Relaxed point defects in MoTe2 (R3m)

Each is one defect in a periodic cell, named by the atoms that it adds and removes. Nearby atoms may have rearranged, and its site needn't be the most stable one. Unless it was free, the lattice is the bulk crystal's, which may come from another functional.

Te in place of one Mo atom (Mo15Te33, charge -1, atomic moments summing to 0.8 μB), relaxed in r2SCAN+rVV10:
48
Lattice="7.0929 -4.0951 -7.1121 0 8.1902 -7.1121 7.0929 4.0951 7.1121" pbc="T T T"
Te 7.093 -1.929 -8.899
Te 5.323 1.073 -8.94
Te 3.574 4.078 -8.914
Te 7.093 4.096 -8.904
Te 10.61 4.08 -8.914
Mo 5.309 -0.895 -7.116
Mo 8.877 -0.892 -7.116
Mo 7.093 2.049 -7.111
Mo 3.57 2.067 -7.113
Mo 10.617 2.07 -7.112
Mo 1.838 5.086 -7.109
Mo 5.325 5.131 -7.114
Mo 8.864 5.131 -7.113
Mo 12.346 5.083 -7.106
Mo 3.716 8.142 -7.119
Mo 7.094 8.132 -7.116
Mo 10.476 8.142 -7.116
Te 7.094 -1.942 -5.356
Te 5.319 1.076 -5.28
Te 8.866 1.077 -5.28
Te 3.581 4.072 -5.303
Te 7.093 4.099 -5.323
Te 10.604 4.072 -5.298
Te 5.38 7.141 -5.269
Te 8.808 7.142 -5.269
Te 2.037 7.085 -5.174
Te 12.153 7.084 -5.173
Te 2.028 -1.1 -1.933
Te 5.381 -1.05 -1.85
Te 12.16 -1.102 -1.931
Te 8.809 -1.05 -1.846
Te 3.523 2.049 -1.762
Te 7.092 2.033 -1.766
Te 10.661 2.047 -1.761
Te 5.317 5.123 -1.78
Te 8.867 5.122 -1.781
Te 1.769 5.171 -1.828
Te 7.091 8.206 -1.777
Mo 5.314 3.073 0.002
Mo 8.872 3.073 0.002
Mo 7.093 6.157 0.009
Te 7.096 11.641 -0.006
Te 3.514 2.044 1.751
Te 7.093 2.03 1.773
Te 10.67 2.044 1.751
Te 5.315 5.122 1.794
Te 8.87 5.122 1.794
Te 7.093 8.208 1.797

Te in place of one Mo atom (Mo15Te33, charge -3, atomic moments summing to 0.9 μB), relaxed in r2SCAN+rVV10:
48
Lattice="7.0929 -4.0951 -7.1121 0 8.1902 -7.1121 7.0929 4.0951 7.1121" pbc="T T T"
Te 5.335 1.064 -8.95
Te 7.092 -1.947 -8.919
Te 3.586 4.078 -8.928
Te 7.093 4.101 -8.894
Te 10.599 4.079 -8.928
Mo 5.315 -0.883 -7.119
Mo 8.872 -0.884 -7.12
Mo 7.093 2.038 -7.115
Mo 3.591 2.07 -7.117
Mo 10.596 2.072 -7.117
Mo 1.909 5.106 -7.106
Mo 5.315 5.142 -7.114
Mo 8.873 5.142 -7.113
Mo 12.276 5.104 -7.104
Mo 3.738 8.128 -7.113
Mo 7.094 8.118 -7.118
Mo 10.45 8.127 -7.11
Te 7.094 -1.941 -5.331
Te 5.332 1.068 -5.276
Te 8.855 1.068 -5.277
Te 3.596 4.065 -5.288
Te 7.093 4.099 -5.337
Te 10.59 4.065 -5.285
Te 5.39 7.143 -5.259
Te 8.796 7.143 -5.258
Te 2.059 7.106 -5.157
Te 12.129 7.104 -5.157
Te 2.052 -1.075 -1.941
Te 12.133 -1.075 -1.938
Te 5.384 -1.049 -1.857
Te 8.804 -1.05 -1.856
Te 7.093 2.035 -1.768
Te 5.316 5.13 -1.78
Te 8.869 5.13 -1.781
Te 1.757 5.16 -1.838
Te 3.52 2.04 -1.745
Te 10.665 2.039 -1.743
Te 7.091 8.235 -1.747
Mo 5.317 3.08 0.001
Mo 8.869 3.08 0.002
Mo 7.094 6.162 0.008
Te 7.095 11.477 -0.004
Te 3.508 2.043 1.732
Te 10.678 2.043 1.732
Te 7.093 2.033 1.776
Te 5.312 5.132 1.79
Te 8.874 5.132 1.791
Te 7.093 8.235 1.772

Te in place of one Mo atom (Mo15Te33, charge -5, atomic moments summing to 0.9 μB), loosely relaxed in r2SCAN+rVV10:
48
Lattice="7.0929 -4.0951 -7.1121 0 8.1902 -7.1121 7.0929 4.0951 7.1121" pbc="T T T"
Te 7.093 -1.941 -8.903
Te 7.093 4.113 -8.857
Mo 5.333 -0.836 -7.119
Mo 8.855 -0.825 -7.122
Mo 7.101 2.01 -7.117
Mo 3.599 2.071 -7.119
Mo 10.578 2.079 -7.119
Mo 1.933 5.123 -7.104
Mo 12.251 5.118 -7.103
Mo 5.273 5.197 -7.114
Mo 8.92 5.188 -7.113
Mo 7.091 8.018 -7.118
Mo 3.799 8.1 -7.112
Mo 10.395 8.106 -7.108
Te 7.095 -1.939 -5.353
Te 7.093 4.109 -5.378
Te 5.329 1.094 -5.254
Te 3.595 4.07 -5.278
Te 10.592 4.071 -5.272
Te 8.859 1.094 -5.246
Te 5.389 7.137 -5.204
Te 8.798 7.136 -5.208
Te 2.093 7.112 -5.137
Te 12.095 7.109 -5.137
Te 2.085 -1.07 -1.962
Te 12.099 -1.07 -1.96
Te 5.382 -1.054 -1.91
Te 8.807 -1.055 -1.902
Te 1.761 5.182 -1.868
Te 12.426 5.18 -1.859
Te 5.31 5.125 -1.779
Te 8.871 5.123 -1.784
Te 3.51 8.181 -1.83
Te 10.675 8.178 -1.827
Te 3.491 2.033 -1.729
Te 7.093 2.004 -1.725
Te 10.692 2.033 -1.729
Te 7.092 8.235 -1.737
Mo 5.284 3.08 0.004
Mo 8.902 3.082 0.005
Mo 7.095 6.159 0.006
Te 7.094 11.369 -0.006
Te 3.475 2.038 1.711
Te 7.094 2 1.737
Te 10.708 2.041 1.716
Te 5.306 5.134 1.791
Te 8.875 5.131 1.796
Te 7.094 8.231 1.766

Mo in place of one Te atom (Mo17Te31, charge -2), relaxed in r2SCAN+rVV10:
48
Lattice="7.0929 -4.0951 -7.1121 0 8.1902 -7.1121 7.0929 4.0951 7.1121" pbc="T T T"
Mo 7.092 4.109 -14.179
Te 5.348 1.053 -8.86
Te 8.839 1.053 -8.859
Te 7.091 -2.01 -8.836
Te 7.09 4.197 -8.829
Te 1.771 7.162 -8.845
Te 12.414 7.162 -8.846
Mo 5.038 5.082 -7.239
Mo 9.148 5.08 -7.238
Mo 7.094 2.156 -7.079
Mo 3.56 8.153 -7.065
Mo 10.626 8.152 -7.066
Mo 5.32 -0.981 -7.045
Mo 8.866 -0.983 -7.046
Mo 7.091 8.167 -7.017
Mo 7.095 4.861 -5.984
Te 7.093 -2.024 -5.261
Te 5.349 1.161 -5.282
Te 8.839 1.159 -5.283
Te 3.513 4.064 -5.292
Te 10.676 4.064 -5.291
Te 1.757 7.11 -5.306
Te 12.428 7.111 -5.303
Te 5.357 7.035 -5.242
Te 8.826 7.035 -5.239
Te 3.688 8.1 -1.949
Te 10.499 8.099 -1.947
Te 5.312 -0.981 -1.792
Te 8.869 -0.981 -1.791
Te 5.332 5.05 -1.76
Te 8.854 5.049 -1.758
Te 7.093 8.129 -1.818
Te 3.527 2.038 -1.709
Te 7.092 2.016 -1.729
Te 10.657 2.037 -1.709
Mo 7.093 6.126 0.015
Mo 3.571 6.168 -0.001
Mo 10.618 6.167 -0.001
Mo 5.361 9.138 -0.013
Mo 8.827 9.136 -0.012
Mo 5.325 3.035 0.067
Mo 8.861 3.033 0.067
Te 3.532 2.029 1.849
Te 10.654 2.027 1.849
Te 5.315 5.115 1.815
Te 8.871 5.114 1.814
Te 7.093 8.159 1.819
Te 7.092 2.024 1.877

Mo in place of one Te atom (Mo17Te31, charge -4), relaxed in r2SCAN+rVV10:
48
Lattice="7.0929 -4.0951 -7.1121 0 8.1902 -7.1121 7.0929 4.0951 7.1121" pbc="T T T"
Te 7.099 -2.037 -8.852
Te 3.568 4.102 -8.862
Te 10.611 4.099 -8.871
Te 12.383 7.148 -8.856
Te 7.024 4.035 -8.838
Te 8.827 7.118 -8.823
Te 1.784 7.163 -8.846
Mo 7.326 1.796 -7.261
Mo 5.313 5.46 -7.22
Mo 5.308 -0.999 -7.087
Mo 10.547 2.008 -7.126
Mo 8.791 5.014 -7.062
Mo 1.809 5.11 -7.062
Mo 12.403 5.104 -7.071
Mo 10.621 8.179 -7.059
Mo 14.157 8.179 -7.08
Mo 6.454 3.69 -6.033
Te 7.139 -2.017 -5.339
Te 8.899 0.986 -5.272
Te 5.404 1.127 -5.277
Te 10.546 4.044 -5.273
Te 3.719 4.109 -5.298
Te 8.756 7.089 -5.314
Te 1.815 7.204 -5.328
Te 12.393 7.155 -5.275
Te 5.321 7.254 -5.251
Te 5.326 -0.838 -1.98
Te 1.928 5.019 -2.009
Te 3.615 2.076 -1.843
Te 7.138 2.103 -1.784
Te 8.879 5.113 -1.821
Te 12.382 5.101 -1.786
Te 10.645 2.028 -1.743
Te 5.393 5.166 -1.719
Te 7.116 8.221 -1.736
Mo 7.005 0.048 -0.004
Mo 3.614 0.082 -0.025
Mo 1.895 3.086 -0.038
Mo 5.347 3.06 0.006
Mo 8.885 3.117 0.04
Mo 7.233 6.17 0.048
Mo 10.56 6.086 0.052
Te 3.585 2.073 1.821
Te 7.107 2.07 1.811
Te 10.651 2.051 1.834
Te 5.334 5.161 1.752
Te 8.884 5.106 1.913
Te 7.111 8.21 1.851

Mo in place of one Te atom (Mo17Te31, charge +1, atomic moments summing to 0.8 μB), loosely relaxed in r2SCAN+rVV10:
48
Lattice="7.0929 -4.0951 -7.1121 0 8.1902 -7.1121 7.0929 4.0951 7.1121" pbc="T T T"
Mo 7.093 4.098 -14.19
Te 7.091 4.099 -9.013
Te 7.091 -2.04 -8.868
Mo 5.326 -1.004 -7.085
Mo 8.86 -1.005 -7.087
Mo 7.094 2.111 -7.128
Mo 1.787 5.128 -7.09
Mo 5.378 5.086 -7.114
Mo 8.81 5.087 -7.117
Mo 12.4 5.128 -7.091
Mo 3.554 8.18 -7.079
Mo 7.093 8.196 -7.094
Mo 10.632 8.18 -7.079
Mo 7.097 4.096 -5.61
Te 7.093 -2.036 -5.289
Te 5.341 1.09 -5.306
Te 8.846 1.088 -5.306
Te 3.592 4.085 -5.302
Te 10.594 4.084 -5.304
Te 5.355 7.118 -5.291
Te 8.831 7.117 -5.292
Te 1.777 7.167 -5.287
Te 12.408 7.167 -5.287
Te 1.778 -1.015 -1.761
Te 5.326 -0.998 -1.79
Te 8.858 -0.996 -1.792
Te 12.406 -1.015 -1.761
Te 7.092 2.071 -1.763
Te 1.795 5.115 -1.804
Te 5.347 5.105 -1.771
Te 8.838 5.105 -1.771
Te 12.39 5.115 -1.801
Te 3.562 8.181 -1.801
Te 7.093 8.201 -1.759
Te 10.623 8.182 -1.799
Te 3.548 2.048 -1.749
Te 10.636 2.049 -1.748
Mo 5.323 3.076 0.04
Mo 8.863 3.077 0.041
Mo 3.553 6.144 0
Mo 10.632 6.144 0.003
Mo 7.094 6.152 0.032
Te 7.093 2.045 1.83
Te 3.54 2.051 1.824
Te 10.645 2.05 1.825
Te 5.318 5.132 1.822
Te 8.867 5.132 1.824
Te 7.093 8.204 1.82

Mo in place of one Te atom (Mo17Te31, charge -1, atomic moments summing to 0.8 μB), loosely relaxed in r2SCAN+rVV10:
48
Lattice="7.0929 -4.0951 -7.1121 0 8.1902 -7.1121 7.0929 4.0951 7.1121" pbc="T T T"
Mo 7.093 4.113 -14.18
Te 5.345 1.059 -8.854
Te 8.84 1.06 -8.854
Te 1.765 7.166 -8.854
Te 12.419 7.166 -8.856
Te 7.092 -2.003 -8.831
Te 7.093 4.197 -8.823
Mo 5.036 5.083 -7.231
Mo 9.151 5.083 -7.231
Mo 7.093 2.162 -7.077
Mo 3.555 8.15 -7.064
Mo 10.633 8.15 -7.064
Mo 5.317 -0.976 -7.043
Mo 8.87 -0.977 -7.044
Mo 7.092 8.166 -7.043
Mo 7.094 4.818 -5.951
Te 7.093 -2.019 -5.263
Te 5.342 1.161 -5.281
Te 8.844 1.16 -5.282
Te 3.506 4.065 -5.285
Te 10.682 4.066 -5.284
Te 5.344 7.046 -5.266
Te 8.84 7.046 -5.266
Te 1.755 7.115 -5.304
Te 12.431 7.115 -5.303
Te 3.684 8.107 -1.945
Te 10.501 8.106 -1.944
Te 5.305 -0.988 -1.799
Te 8.879 -0.988 -1.798
Te 5.33 5.047 -1.753
Te 8.855 5.047 -1.753
Te 7.093 8.131 -1.804
Te 3.523 2.037 -1.711
Te 7.093 2.015 -1.734
Te 10.661 2.037 -1.711
Mo 7.093 6.116 0.021
Mo 3.574 6.17 0.001
Mo 10.612 6.169 0.001
Mo 5.351 9.153 -0.013
Mo 8.836 9.152 -0.012
Mo 5.326 3.022 0.067
Mo 8.86 3.022 0.067
Te 3.53 2.026 1.849
Te 10.656 2.025 1.849
Te 5.315 5.106 1.814
Te 8.871 5.106 1.814
Te 7.093 8.159 1.809
Te 7.093 2.008 1.873

Mo in place of one Te atom (Mo17Te31, charge -3, atomic moments summing to 0.7 μB), loosely relaxed in r2SCAN+rVV10:
48
Lattice="7.0929 -4.0951 -7.1121 0 8.1902 -7.1121 7.0929 4.0951 7.1121" pbc="T T T"
Mo 7.092 4.088 -14.194
Te 3.559 4.098 -8.866
Te 10.607 4.098 -8.863
Te 1.786 7.163 -8.86
Te 7.104 -2.027 -8.843
Te 7.023 4.029 -8.832
Te 8.837 7.121 -8.848
Te 12.384 7.152 -8.839
Mo 7.331 1.794 -7.248
Mo 5.302 5.449 -7.22
Mo 5.302 -0.998 -7.078
Mo 10.584 2.005 -7.121
Mo 8.784 5.044 -7.073
Mo 1.795 5.118 -7.07
Mo 12.405 5.091 -7.068
Mo 10.598 8.183 -7.059
Mo 6.509 3.723 -5.981
Te 7.147 -2.013 -5.344
Te 8.914 0.995 -5.264
Te 5.404 1.119 -5.316
Te 10.538 4.047 -5.285
Te 3.702 4.119 -5.329
Te 8.763 7.087 -5.302
Te 1.818 7.199 -5.326
Te 12.394 7.155 -5.29
Te 5.325 7.254 -5.268
Te 5.33 -0.84 -1.969
Te 1.935 5.028 -1.992
Te 3.612 2.075 -1.844
Te 7.14 2.095 -1.776
Te 8.861 5.111 -1.809
Te 12.384 5.103 -1.782
Te 10.644 2.035 -1.741
Te 5.385 5.151 -1.74
Te 7.107 8.212 -1.741
Mo 7.038 0.037 -0.007
Mo 3.597 0.084 -0.025
Mo 1.911 3.092 -0.03
Mo 5.339 3.061 0.004
Mo 8.884 3.112 0.047
Mo 10.549 6.081 0.041
Mo 7.187 6.166 0.048
Te 10.647 2.048 1.84
Te 3.588 2.068 1.824
Te 7.104 2.06 1.807
Te 5.332 5.141 1.77
Te 7.111 8.206 1.846
Te 8.869 5.112 1.905
